Relaxed crystal structures

U3Rh4Ge4 (Immm), relaxed in r2SCAN:
{"group": "Immm", "cell": {"a": 4.153, "b": 6.846, "c": 14.039}, "sites": [["U", "2a", 0, 0, 0], ["U", "4j", 0.5, 0, 0.3695], ["Rh", "8l", 0, 0.2898, 0.3235], ["Ge", "4h", 0, 0.196, 0.5], ["Ge", "4i", 0, 0, 0.2102]]}

U3Rh4Ge4 (Immm), relaxed in PBEsol:
{"group": "Immm", "cell": {"a": 4.092, "b": 6.757, "c": 13.802}, "sites": [["U", "2a", 0, 0, 0], ["U", "4j", 0.5, 0, 0.3716], ["Rh", "8l", 0, 0.2901, 0.3238], ["Ge", "4h", 0, 0.1972, 0.5], ["Ge", "4i", 0, 0, 0.2089]]}

Np3Rh4Ge4 (Immm), relaxed in r2SCAN:
{"group": "Immm", "cell": {"a": 4.175, "b": 6.982, "c": 13.919}, "sites": [["Np", "2a", 0, 0, 0], ["Np", "4j", 0.5, 0, 0.3707], ["Rh", "8l", 0, 0.2974, 0.3241], ["Ge", "4h", 0, 0.1895, 0.5], ["Ge", "4i", 0, 0, 0.214]]}

U3Rh4Ge4 (Immm), relaxed in r2SCAN:
{"group": "Immm", "cell": {"a": 3.869, "b": 4.352, "c": 24.69}, "sites": [["U", "2a", 0, 0, 0], ["U", "4j", 0.5, 0, 0.3559], ["Rh", "4j", 0.5, 0, 0.0942], ["Rh", "4i", 0, 0, 0.254], ["Ge", "4j", 0.5, 0, 0.1943], ["Ge", "4i", 0, 0, 0.4505]]}

Np3Ni4Ge4 (Immm), relaxed in r2SCAN:
{"group": "Immm", "cell": {"a": 4.202, "b": 6.6, "c": 13.625}, "sites": [["Np", "2a", 0, 0, 0], ["Np", "4j", 0.5, 0, 0.3691], ["Ni", "8l", 0, 0.3033, 0.3207], ["Ge", "4h", 0, 0.1946, 0.5], ["Ge", "4i", 0, 0, 0.2142]]}

Ti3Pt4Ge4 (P-43m), relaxed in r2SCAN:
{"group": "P-43m", "cell": {"a": 5.918}, "sites": [["Ti", "3c", 0, 0.5, 0.5], ["Pt", "4e", 0.2517, 0.2517, 0.2517], ["Ge", "1b", 0.5, 0.5, 0.5], ["Ge", "3d", 0.5, 0, 0]]}

Np3Ir4Ge4 (Immm), relaxed in r2SCAN:
{"group": "Immm", "cell": {"a": 4.18, "b": 7.054, "c": 13.757}, "sites": [["Np", "2a", 0, 0, 0], ["Np", "4j", 0.5, 0, 0.3728], ["Ir", "8l", 0, 0.2979, 0.3251], ["Ge", "4h", 0, 0.1916, 0.5], ["Ge", "4i", 0, 0, 0.2162]]}

U3Rh4Ge4 (Cm), relaxed in r2SCAN:
{"group": "Cm", "cell": {"a": 8.203, "b": 6.996, "c": 8.298, "beta": 112.94}, "sites": [["U", "2a", 0, 0, 0], ["U", "2a", 0.0856, 0, 0.4608], ["U", "2a", 0.5418, 0, 0.5288], ["Rh", "4b", 0.3819, 0.2878, 0.63], ["Rh", "4b", 0.4007, 0.199, 0.1366], ["Ge", "4b", 0.2263, 0.3148, 0.2925], ["Ge", "4b", 0.2186, 0.1873, 0.82]]}

U3Rh4Ge4 (I-43m), relaxed in r2SCAN:
{"group": "I-43m", "cell": {"a": 7.565}, "sites": [["U", "6b", 0, 0.5, 0.5], ["Rh", "8c", 0.1318, 0.1318, 0.1318], ["Ge", "8c", 0.3098, 0.3098, 0.3098]]}
